Relaxed structures: W(110) on MoC(10−11) (tungsten carbide structure)

The metal film is strained to fit the substrate, and the learned potential PET-MAD placed it. DFT then relaxed the substrate's upper half and the film's two nearest planes, with the rest of the film rigid.

The interface (20 C, 20 Mo and 24 W atoms), relaxed in r2SCAN+rVV10:
64
Lattice="-5.0894 2.7121 0 -6.0042 -5.4242 0 0 0 27.5715" pbc="T T F"
C -10.09 -2.326 5.5
C -6.044 -2.326 5.5
C -7.088 0.386 5.5
C -3.042 0.386 5.5
Mo -6.878 -4.204 5.747
Mo -7.922 -1.492 5.747
Mo -3.876 -1.492 5.747
Mo -4.92 1.22 5.747
C -7.872 -3.029 7.317
C -3.826 -3.029 7.317
C -4.869 -0.317 7.317
C -0.824 -0.317 7.317
Mo -9.916 -2.259 7.6
Mo -5.87 -2.259 7.6
Mo -6.914 0.453 7.6
Mo -2.868 0.453 7.6
C -5.811 -3.793 9.179
C -6.855 -1.081 9.179
C -2.809 -1.081 9.179
C -3.852 1.631 9.179
Mo -7.819 -3.013 9.489
Mo -3.78 -3.008 9.485
Mo -4.816 -0.297 9.489
Mo -0.775 -0.301 9.487
C -8.817 -1.839 11.03
C -4.766 -1.841 11.045
C -5.811 0.889 11.044
C -1.765 0.864 11.029
Mo -5.742 -3.792 11.388
Mo -2.749 -1.058 11.395
Mo -6.777 -1.045 11.362
Mo -3.784 1.666 11.37
C -6.742 -2.595 13.009
C -7.724 0.138 12.96
C -3.773 0.127 13.145
Mo -7.767 -4.477 13.168
C -10.744 -2.601 13.155
Mo -4.752 -1.894 13.204
Mo -8.707 -1.778 13.18
Mo -5.73 0.941 13.189
W -3.744 1.618 15.134
W -6.883 -2.59 15.257
W -4.023 -1.043 15.447
W -6.753 0.137 15.379
W -4.456 -3.825 15.515
W -1.119 0.135 15.473
W -8.348 -3.197 17.545
W -5.792 -4.544 17.621
W -5.514 -1.799 17.575
W -8.041 -0.477 17.593
W -2.646 -0.458 17.599
W -5.191 0.879 17.556
W -4.379 -3.857 19.785
W -6.923 -2.501 19.785
W -4.074 -1.145 19.785
W -6.619 0.211 19.785
W -1.224 0.211 19.785
W -3.769 1.567 19.785
W -5.804 -4.535 22.02
W -8.348 -3.179 22.02
W -5.499 -1.823 22.02
W -8.043 -0.467 22.02
W -2.649 -0.467 22.02
W -5.194 0.889 22.02

The substrate's slab alone (20 C and 20 Mo atoms), relaxed in r2SCAN+rVV10:
40
Lattice="-5.0894 2.7121 0 -6.0042 -5.4242 0 0 0 27.5715" pbc="T T F"
C -10.09 -2.326 5.5
C -6.044 -2.326 5.5
C -7.088 0.386 5.5
C -3.042 0.386 5.5
Mo -6.878 -4.204 5.747
Mo -7.922 -1.492 5.747
Mo -3.876 -1.492 5.747
Mo -4.92 1.22 5.747
C -7.872 -3.029 7.317
C -3.826 -3.029 7.317
C -4.869 -0.317 7.317
C -0.824 -0.317 7.317
Mo -9.916 -2.259 7.6
Mo -5.87 -2.259 7.6
Mo -6.914 0.453 7.6
Mo -2.868 0.453 7.6
C -5.811 -3.793 9.179
C -6.855 -1.081 9.179
C -2.809 -1.081 9.179
C -3.852 1.631 9.179
Mo -7.814 -3.007 9.493
Mo -3.769 -3.007 9.493
Mo -4.812 -0.295 9.493
Mo -0.766 -0.295 9.493
C -8.806 -1.832 11.087
C -4.76 -1.832 11.087
C -5.804 0.88 11.087
C -1.758 0.88 11.087
Mo -5.746 -3.769 11.363
Mo -6.79 -1.056 11.363
Mo -2.744 -1.056 11.363
Mo -3.788 1.656 11.363
C -10.783 -2.592 12.938
C -6.737 -2.592 12.938
C -7.781 0.12 12.938
C -3.735 0.12 12.938
Mo -7.688 -4.516 13.158
Mo -8.731 -1.804 13.158
Mo -4.686 -1.804 13.158
Mo -5.729 0.908 13.158

The strained film alone (24 W atoms), relaxed in r2SCAN+rVV10:
24
Lattice="-5.0894 2.7121 0 -6.0042 -5.4242 0 0 0 27.5715" pbc="T T F"
W -6.947 -2.919 15.486
W -9.491 -1.563 15.486
W -4.097 -1.563 15.486
W -6.642 -0.207 15.486
W -1.247 -0.207 15.486
W -3.792 1.149 15.486
W -5.833 -4.954 17.611
W -8.377 -3.598 17.611
W -5.528 -2.242 17.611
W -8.072 -0.886 17.611
W -2.678 -0.886 17.611
W -5.223 0.47 17.611
W -6.956 -2.92 19.832
W -9.501 -1.564 19.832
W -4.107 -1.564 19.832
W -6.651 -0.208 19.832
W -1.257 -0.208 19.832
W -3.802 1.148 19.832
W -5.836 -4.954 22.067
W -8.381 -3.598 22.067
W -5.531 -2.242 22.067
W -8.076 -0.886 22.067
W -2.682 -0.886 22.067
W -5.227 0.47 22.067
